Relaxed crystal structures

Zn2PI (Pna21), relaxed in r2SCAN+rVV10:
{"group": "Pna2_1", "cell": {"a": 7.158, "b": 8.302, "c": 6.822}, "sites": [["P", "4a", 0.0871, 0.1243, 0], ["I", "4a", 0.088, 0.6246, 0.0021], ["Zn", "4a", 0.0452, 0.0803, 0.3267], ["Zn", "4a", 0.109, 0.6702, 0.4189]]}

CdZnPBr (Pna21), relaxed in r2SCAN+rVV10:
{"group": "Pna2_1", "cell": {"a": 7.397, "b": 8.295, "c": 6.796}, "sites": [["P", "4a", 0.091, 0.1084, 0], ["Br", "4a", 0.101, 0.6345, -0.0257], ["Zn", "4a", 0.0472, 0.0901, 0.3291], ["Cd", "4a", 0.095, 0.6599, 0.3994]]}

Zn2AsCl (Pbam), relaxed in r2SCAN+rVV10:
{"group": "Pbam", "cell": {"a": 6.624, "b": 12.884, "c": 4.186}, "sites": [["Zn", "4g", 0.1801, 0.2047, 0], ["Zn", "4h", 0.2582, 0.9289, 0.5], ["As", "4g", 0.1482, 0.8657, 0], ["Cl", "4h", 0.1478, 0.6092, 0.5]]}

Zn2AsBr (Pbam), relaxed in r2SCAN+rVV10:
{"group": "Pbam", "cell": {"a": 6.799, "b": 13.396, "c": 4.214}, "sites": [["Zn", "4g", 0.1622, 0.2076, 0], ["Zn", "4h", 0.2554, 0.9234, 0.5], ["As", "4g", 0.1592, 0.8597, 0], ["Br", "4h", 0.1606, 0.6084, 0.5]]}

CdZn3As2Cl2 (Pmc21), relaxed in r2SCAN+rVV10:
{"group": "Pmc2_1", "cell": {"a": 4.202, "b": 6.849, "c": 13.047}, "sites": [["Cd", "2a", 0, 0.9169, 0.205], ["Zn", "2a", 0, 0.5767, 0.7872], ["Zn", "2b", 0.5, -0.0093, 0.9293], ["Zn", "2b", 0.5, 0.4814, 0.0587], ["As", "2a", 0, 0.883, 0.8701], ["As", "2a", 0, 0.5792, 0.1253], ["Cl", "2b", 0.5, 0.8906, 0.5993], ["Cl", "2b", 0.5, 0.6058, 0.3807]]}

Zn6As3Br2Cl (I212121), relaxed in r2SCAN+rVV10:
{"group": "I2_12_12_1", "cell": {"a": 5.701, "b": 5.701, "c": 35.327}, "sites": [["Zn", "4a", 0.2117, 0, 0.25], ["Zn", "8d", 0.2518, 0.456, 0.3315], ["Zn", "8d", 0.3015, 0.0033, 0.4158], ["Zn", "4b", 0.25, 0.4452, 0], ["As", "4c", 0, 0.25, 0.2906], ["As", "4c", 0, 0.25, 0.6269], ["As", "4c", 0, 0.25, 0.9575], ["Cl", "4c", 0, 0.25, 0.7907], ["Br", "4c", 0, 0.25, 0.126], ["Br", "4c", 0, 0.25, 0.4581]]}

Zn2AsCl (P41212), relaxed in r2SCAN+rVV10:
{"group": "P4_12_12", "cell": {"a": 7.132, "c": 7.835}, "sites": [["As", "4a", 0.1696, 0.1696, 0], ["Cl", "4a", 0.7977, 0.7977, 0], ["Zn", "8b", 0.3445, 0.2807, 0.7679]]}

Zn2AsBr (Pna21), relaxed in r2SCAN+rVV10:
{"group": "Pna2_1", "cell": {"a": 7.187, "b": 8.103, "c": 6.726}, "sites": [["As", "4a", 0.104, 0.1231, 0], ["Br", "4a", 0.0885, 0.626, 0.0023], ["Zn", "4a", 0.0554, 0.0956, 0.3447], ["Zn", "4a", 0.0833, 0.6529, 0.4025]]}

Zn6As3Br2Cl (I212121), relaxed in r2SCAN:
{"group": "I2_12_12_1", "cell": {"a": 5.746, "b": 5.745, "c": 35.468}, "sites": [["Zn", "4a", 0.2087, 0, 0.25], ["Zn", "8d", 0.2515, 0.453, 0.3316], ["Zn", "8d", 0.3038, 0.0032, 0.4158], ["Zn", "4b", 0.25, 0.4431, 0], ["As", "4c", 0, 0.25, 0.2906], ["As", "4c", 0, 0.25, 0.6268], ["As", "4c", 0, 0.25, 0.9575], ["Cl", "4c", 0, 0.25, 0.7907], ["Br", "4c", 0, 0.25, 0.126], ["Br", "4c", 0, 0.25, 0.4581]]}

Zn6As3Br2Cl (Pbam), relaxed in r2SCAN+rVV10:
{"group": "Pbam", "cell": {"a": 6.741, "b": 13.205, "c": 12.617}, "sites": [["Zn", "4g", 0.166, 0.209, 0], ["Zn", "8i", 0.1701, 0.2061, 0.3401], ["Zn", "4h", 0.2602, 0.9314, 0.5], ["Zn", "8i", 0.2517, 0.9231, 0.1687], ["As", "4g", 0.1543, 0.863, 0], ["As", "8i", 0.1544, 0.8618, 0.3371], ["Cl", "4h", 0.1525, 0.6067, 0.5], ["Br", "8i", 0.1569, 0.6105, 0.1698]]}

Zn6As3Br2Cl (Pbam), relaxed in r2SCAN+rVV10:
{"group": "Pbam", "cell": {"a": 6.745, "b": 39.717, "c": 4.204}, "sites": [["Zn", "4g", 0.1748, 0.0659, 0], ["Zn", "4g", 0.1757, 0.4051, 0], ["Zn", "4g", 0.1522, 0.7356, 0], ["Zn", "4h", 0.2695, 0.3084, 0.5], ["Zn", "4h", 0.2461, 0.6388, 0.5], ["Zn", "4h", 0.2547, 0.9777, 0.5], ["As", "4g", 0.1711, 0.2871, 0], ["As", "4g", 0.1483, 0.6174, 0], ["As", "4g", 0.1494, 0.9568, 0], ["Br", "4h", 0.1736, 0.2016, 0.5], ["Cl", "4h", 0.148, 0.5355, 0.5], ["Br", "4h", 0.1504, 0.8712, 0.5]]}
